Crystal record: Cu6Ga2N (Fm-3m)

Cu6Ga2N was modelled from Mg6Ga2N (Fm-3m; itself a constructed crystal) by replacing Mg by Cu.

VASP relaxed the cell in r2SCAN, with PBE PAW potentials (N, Cu, Ga_d), a 520 eV cutoff, Gaussian smearing of 0.1 eV. A copy was also relaxed with the hybrid HSE06 (VASP).

Computing times, on virtual CPUs of a shared Intel Xeon server
Method | k-points | One run
r2SCAN (VASP) | 6×6×6 | 2.5 min on 2 CPUs
MS2 (VASP) | 6×6×6 | 3.2 min on 2 CPUs
r2SCAN-L (VASP) | 6×6×6 | 51 s on 16 CPUs
HSE06 (VASP) | 6×6×6 | 16 min on 16 CPUs
HSE12s (VASP) | 6×6×6 | 17 min on 16 CPUs
One run is the wall time to compute the 9-atom cell from scratch, at fixed geometry with those k-points, plus any analysis of its bands, orbitals and charges, which differs between methods. HSE06 (VASP) takes its exact exchange from every second k-point along each axis. HSE12s (VASP) takes its exact exchange from every second k-point along each axis.

r2SCAN: This metal's shear constants change too much with the k-mesh or smearing to give. The thermal expansion is from quasi-harmonic theory to first order, for the perfect crystal. Against 74 measured crystals, r2SCAN's mean coefficient was typically 10% off, and one time in ten 30% or more. PBEsol's was no worse, at 9% and 21%. The phonons were computed in supercells, with k-meshes of their own and a smearing of 0.3 eV. The learned potential's expansion is only a rough guide: typically 10% off PBEsol's, and at times a third or more. A metal's electrons add a small part, which the learned potential leaves out. The heat capacity is that of harmonic phonons and any free electrons at the static lattice, with the work of expansion. Against 65 measured crystals, the heat capacity in r2SCAN or PBEsol was typically 1.5% off, and one time in ten 5% or more. HSE06 tends to make a metal's bands too wide and its moments too large, so a GGA is often nearer to measurement.

data_Cu6Ga2N
_symmetry_space_group_name_H-M 'Fm-3m'
_symmetry_Int_Tables_number 225
_cell_length_a 7.572
_cell_length_b 7.572
_cell_length_c 7.572
_cell_angle_alpha 90
_cell_angle_beta 90
_cell_angle_gamma 90
loop_
_atom_site_label
_atom_site_fract_x
_atom_site_fract_y
_atom_site_fract_z
N1 0 0 0
Cu1 0 0 0.2618
Ga1 0.25 0.25 0.25

Method | Formation energy (eV/atom) | Volume per atom (Å³) | Mean linear thermal expansion coefficient at 300 K (10⁻⁶/K) | Heat capacity at constant pressure at 300 K (J/(K·mol of atoms))
r2SCAN | 0.156 | 12.06 | 17.5 | 24.4
HSE06 | 0.184 | 12.42 | n/a | n/a

It has no band gap in r2SCAN. It has none in HSE06 or HSE12s either. The machine-learned potential PET-OMAD-S disagrees on the mean linear thermal expansion coefficient at 300 K, giving 21.9 × 10⁻⁶/K.

At 0 K, r2SCAN finds no imaginary vibration at the zone centre. In r2SCAN it is unstable against its elements.